Relaxed structures: R-3m PtCoO2(01-12) on Fm-3m Au(110)

2 cells of PtCoO2(01-12) on 3 of Au(110), with [2-1-10] along [1-10]; the film is strained by +3.3% and +0.1% in the plane and −1.1% along its normal. The learned potential PET-MAD placed the film on the substrate, for up to three pairs of terminations. DFT then relaxed up to 6 Å on each side of the interface, with the rest of the substrate held and the rest of the film rigid, and the same atoms of each slab alone.

The interface (24 Au, 10 Co, 20 O and 10 Pt atoms), relaxed in r2SCAN+rVV10:
64
Lattice="2.9074 0 0 0 12.3348 0 0 0 35.84" pbc="T T F"
Au 1.46 2.052 6.88
Au 1.46 6.164 6.88
Au 1.46 10.275 6.88
Au 0.004 4.108 8.138
Au 0.004 8.22 8.138
Au 0.004 12.331 8.138
Au 1.458 2.054 9.722
Au 1.458 6.166 9.722
Au 1.458 10.278 9.722
Au 0.002 0.001 11.136
Au 0.002 4.112 11.136
Au 0.002 8.224 11.136
Au 1.454 2.115 12.56
Au 1.453 6.193 12.617
Au 1.454 10.187 12.603
Au 2.906 12.288 13.901
Au 2.906 4.255 14.114
Au 2.905 8.121 14.162
Au 1.452 2.057 15.358
Au 1.451 10.225 15.497
Au 1.447 6.214 15.847
Au 0.005 0.062 16.651
Au 2.895 3.845 16.92
Au 2.895 8.355 17.142
O 1.433 5.563 18.781
O 1.427 11.641 18.774
Co 2.882 0.424 19.213
Co 2.886 6.642 19.232
Pt 1.432 3.641 19.286
Pt 1.43 9.723 19.278
O 1.429 1.626 19.671
O 1.432 7.78 19.759
O 2.883 12.33 21.041
O 2.885 6.156 21.061
Co 1.43 1.135 21.508
Co 1.431 7.293 21.548
Pt 2.884 10.388 21.544
Pt 2.885 4.218 21.555
O 2.884 2.269 22.027
O 2.885 8.439 22.039
O 1.431 0.632 23.345
O 1.431 6.797 23.367
Co 2.884 1.772 23.848
Pt 1.431 4.854 23.846
Co 2.884 7.939 23.848
Pt 1.431 11.022 23.846
O 1.431 2.906 24.342
O 1.431 9.073 24.342
O 2.885 1.272 25.657
O 2.885 7.439 25.657
Pt 2.884 5.488 26.118
Pt 2.884 11.655 26.118
Co 1.431 2.401 26.167
Co 1.431 8.569 26.167
O 2.885 3.537 26.634
O 2.885 9.705 26.634
O 1.431 1.924 28.015
O 1.431 8.092 28.015
Co 2.885 3.145 28.435
Pt 1.429 6.104 28.384
Co 2.885 9.313 28.435
Pt 1.429 12.271 28.384
O 1.429 4.216 28.909
O 1.429 10.384 28.909

The strained slab of R-3m PtCoO2(01-12) alone (10 Co, 20 O and 10 Pt atoms), relaxed in r2SCAN+rVV10:
40
Lattice="2.9074 0 0 0 12.3348 0 0 0 24" pbc="T T F"
O 1.429 5.473 6.905
O 1.429 11.64 6.905
Co 2.883 0.367 7.396
Pt 1.429 3.584 7.447
Co 2.883 6.534 7.397
Pt 1.429 9.751 7.447
O 1.429 1.589 7.836
O 1.429 7.756 7.836
O 2.883 6.149 9.206
O 2.883 12.316 9.206
Co 1.429 1.126 9.67
Pt 2.883 4.213 9.716
Co 1.429 7.294 9.67
Pt 2.883 10.38 9.716
O 2.882 2.267 10.186
O 2.882 8.434 10.186
O 1.428 0.627 11.505
O 1.429 6.794 11.505
Co 2.882 1.767 12.002
Pt 1.429 4.849 12.001
Co 2.882 7.934 12.002
Pt 1.429 11.017 12.001
O 1.429 2.901 12.496
O 1.429 9.068 12.496
O 2.883 1.267 13.811
O 2.883 7.434 13.811
Co 1.428 2.397 14.321
Pt 2.882 5.483 14.272
Co 1.428 8.564 14.321
Pt 2.882 11.65 14.272
O 2.883 3.532 14.788
O 2.883 9.7 14.788
O 1.429 1.919 16.169
O 1.429 8.087 16.169
Pt 1.427 6.099 16.538
Pt 1.427 12.266 16.538
Co 2.883 3.14 16.589
Co 2.883 9.308 16.589
O 1.427 4.212 17.063
O 1.427 10.379 17.063
